Relaxed structures: phosphorene on GaS

In the stack, the two sheets are strained by up to about 3% to share a cell.

The stack (Ga28P40S28), relaxed in r2SCAN+rVV10:
96
Lattice="9.312 0 0 0 16.3913 0 0 0 24.1505" pbc="T T F"
S 2.004 0.393 6.993
S 7.989 1.563 6.993
S 4.662 2.734 6.99
S 1.332 3.905 6.989
S 7.32 5.077 6.99
S 3.997 6.245 6.991
S 0.67 7.419 6.993
S 6.659 8.589 6.995
S 3.333 9.759 6.991
S 0.006 10.931 6.989
S 5.987 12.1 6.99
S 2.664 13.273 6.988
S 8.653 14.441 6.99
S 5.326 15.613 6.994
Ga 5.983 1.169 8.081
Ga 2.656 2.343 8.079
Ga 8.641 3.511 8.08
Ga 5.317 4.678 8.081
Ga 1.991 5.848 8.078
Ga 7.978 7.019 8.079
Ga 4.653 8.192 8.081
Ga 1.327 9.368 8.081
Ga 7.313 10.54 8.079
Ga 3.984 11.708 8.081
Ga 0.663 12.875 8.081
Ga 6.649 14.042 8.08
Ga 3.322 15.213 8.08
Ga -0.001 16.386 8.081
Ga 5.984 1.169 10.515
Ga 2.658 2.341 10.514
Ga 8.642 3.507 10.513
Ga 5.313 4.678 10.515
Ga 1.995 5.85 10.513
Ga 7.978 7.019 10.513
Ga 4.647 8.191 10.514
Ga 1.329 9.372 10.513
Ga 7.314 10.542 10.513
Ga 3.981 11.705 10.516
Ga 0.661 12.878 10.516
Ga 6.652 14.044 10.515
Ga 3.32 15.211 10.516
Ga 9.311 16.385 10.514
S 2.004 0.392 11.602
S 7.993 1.561 11.603
S 4.661 2.73 11.607
S 1.335 3.906 11.6
S 7.32 5.076 11.598
S 3.995 6.245 11.609
S 0.672 7.426 11.596
S 6.654 8.59 11.593
S 3.331 9.76 11.611
S 0.004 10.935 11.608
S 5.986 12.1 11.603
S 2.663 13.271 11.612
S 8.654 14.443 11.611
S 5.327 15.608 11.6
P 0.735 0.171 15.064
P 5.388 0.178 15.079
P 2.207 1.814 15.066
P 6.859 1.815 15.079
P 0.728 3.447 15.077
P 5.396 3.457 15.086
P 2.205 5.086 15.069
P 6.871 5.088 15.094
P 0.73 6.72 15.083
P 5.405 6.728 15.075
P 2.206 8.358 15.068
P 6.878 8.364 15.086
P 0.737 9.997 15.074
P 5.402 10.002 15.063
P 2.208 11.637 15.065
P 6.871 11.645 15.069
P 0.74 13.28 15.062
P 5.392 13.284 15.066
P 2.209 14.924 15.064
P 6.859 14.928 15.065
P 9.191 0.172 17.141
P 3.065 1.81 17.144
P 3.066 5.087 17.144
P 4.533 6.726 17.144
P 3.068 8.365 17.142
P 4.535 10.004 17.137
P 3.068 11.643 17.141
P 7.723 11.644 17.146
P 4.534 13.284 17.141
P 9.19 13.284 17.139
P 3.066 14.922 17.142
P 7.724 14.923 17.14
P 4.533 0.171 17.152
P 7.725 1.811 17.151
P 4.532 3.449 17.155
P 9.192 3.45 17.155
P 7.725 5.089 17.165
P 9.192 6.727 17.16
P 7.723 8.366 17.161
P 9.191 10.005 17.151
